Relaxed surfaces of GeHP (R3m)

Miller indices refer to the conventional cell with roughly a = 3.6 Å, c = 13.8 Å. A slab's termination, or an adsorbate's site, needn't be the most stable one. Unless it was free, the lattice is the bulk crystal's, which may come from another functional.

A (0001) slab (3 Ge, 3 H and 3 P atoms), relaxed in r2SCAN+rVV10 with the first 3 atoms held:
9
Lattice="3.6105 0 0 -1.8053 3.1268 0 0 0 26.3948" pbc="T T F"
P 0 2.085 11.916
Ge 0 0 12.946
H 0 0 14.479
P 0 0 6.912
Ge 1.805 1.042 7.936
H 1.805 1.042 9.475
P 1.805 1.042 16.896
Ge 0 2.085 17.92
H 0 2.085 19.463

A (1 0 -1 10) slab (20 Ge, 20 H and 20 P atoms), relaxed in r2SCAN+rVV10 with the first 18 atoms held:
60
Lattice="7.221 0 0 0 11.5451 0 0 0 27.4214" pbc="T T F"
H 1.805 3.233 12.33
H 5.416 3.233 12.33
P 0 8.971 12.402
P 3.611 8.971 12.402
Ge 0 11.296 12.369
Ge 3.611 11.296 12.369
P 1.805 0.249 13.747
P 5.416 0.249 13.747
Ge 1.805 2.574 13.714
Ge 5.416 2.574 13.714
H 0 6.056 13.674
H 3.611 6.056 13.674
H 1.805 8.879 15.019
H 5.416 8.879 15.019
P 0 3.072 15.092
P 3.611 3.072 15.092
Ge 0 5.397 15.059
Ge 3.611 5.397 15.059
H 1.856 3.88 7.112
H 5.365 3.88 7.112
Ge 0 0.676 7.646
P 2.113 0.687 7.657
P 5.108 0.687 7.657
Ge 1.834 2.931 8.326
Ge 5.387 2.931 8.326
H 3.611 6.212 8.362
H 0 6.257 8.354
H 1.804 9.069 9.622
H 5.417 9.069 9.622
P 0 3.281 9.732
P 3.611 3.262 9.793
Ge 0 5.613 9.756
Ge 3.611 5.595 9.776
H 0 0.368 10.958
H 3.611 0.362 10.957
Ge 1.806 8.46 11.039
Ge 5.415 8.46 11.039
P 1.801 6.131 11.124
P 5.42 6.131 11.124
P 1.809 5.934 16.434
P 5.412 5.934 16.434
Ge 1.804 8.277 16.441
Ge 5.417 8.277 16.441
H 3.611 0.203 16.64
H 0 0.278 16.641
H 0 4.043 17.333
H 1.832 2.522 17.485
H 5.389 2.522 17.485
P 0 8.724 17.829
P 3.611 8.693 17.835
Ge 0 11.047 17.973
Ge 3.611 11.022 17.999
Ge 0 5.124 18.478
Ge 1.793 2.259 19.002
Ge 5.428 2.259 19.002
H 3.611 4.351 19.34
P 1.799 11.5 19.382
P 5.422 11.5 19.382
P 3.611 3.169 20.144
P 0 3.263 20.103

A (10-17) slab (18 Ge, 18 H and 18 P atoms), relaxed in r2SCAN+rVV10 with the first 24 atoms held:
54
Lattice="7.221 0 0 -1.8053 8.8254 0 0 0 29.7341" pbc="T T F"
P 1.805 5.458 11.907
P 5.416 5.458 11.907
Ge 1.805 7.761 12.228
Ge 5.416 7.761 12.228
H 1.805 2.383 12.72
H 5.416 2.383 12.72
P 0 8.043 13.666
P 3.611 8.043 13.666
Ge 1.805 1.521 13.987
Ge 5.416 1.521 13.987
H 0 4.968 14.479
H 3.611 4.968 14.479
P 0 1.803 15.425
P 3.611 1.803 15.425
Ge 0 4.105 15.747
Ge 3.611 4.105 15.747
H 1.805 7.553 16.239
H 5.416 7.553 16.239
P 1.805 4.388 17.185
P 5.416 4.388 17.185
Ge 1.805 6.69 17.506
Ge 5.416 6.69 17.506
H 1.805 1.312 17.998
H 5.416 1.312 17.998
P 5.187 1.23 6.948
H 1.887 3.693 7.429
Ge -0.034 0.731 7.456
H 5.406 4.266 7.713
P 1.997 0.427 8.002
Ge 5.427 2.958 8.532
Ge 1.857 2.706 8.612
H 3.605 6.036 9.198
H 0.004 6.097 9.214
P 0.007 2.92 10.02
P 3.668 2.876 10.062
Ge 0.003 5.207 10.471
Ge 3.607 5.176 10.48
H 1.806 8.588 10.93
H 5.415 8.591 10.931
P 3.645 7.037 18.943
P 0 6.983 18.957
H 3.317 3.563 19.132
H 0.081 3.728 19.071
Ge 1.754 0.482 19.303
Ge 5.375 0.537 19.333
Ge -0.109 3.303 20.533
Ge 3.437 3.18 20.615
P 3.546 0.836 20.743
P -0.054 0.954 20.729
Ge 4.863 6.444 21.115
H 1.71 5.23 21.371
P 5.246 4.149 21.636
P 1.647 3.917 21.919
H 3.512 6.473 21.921
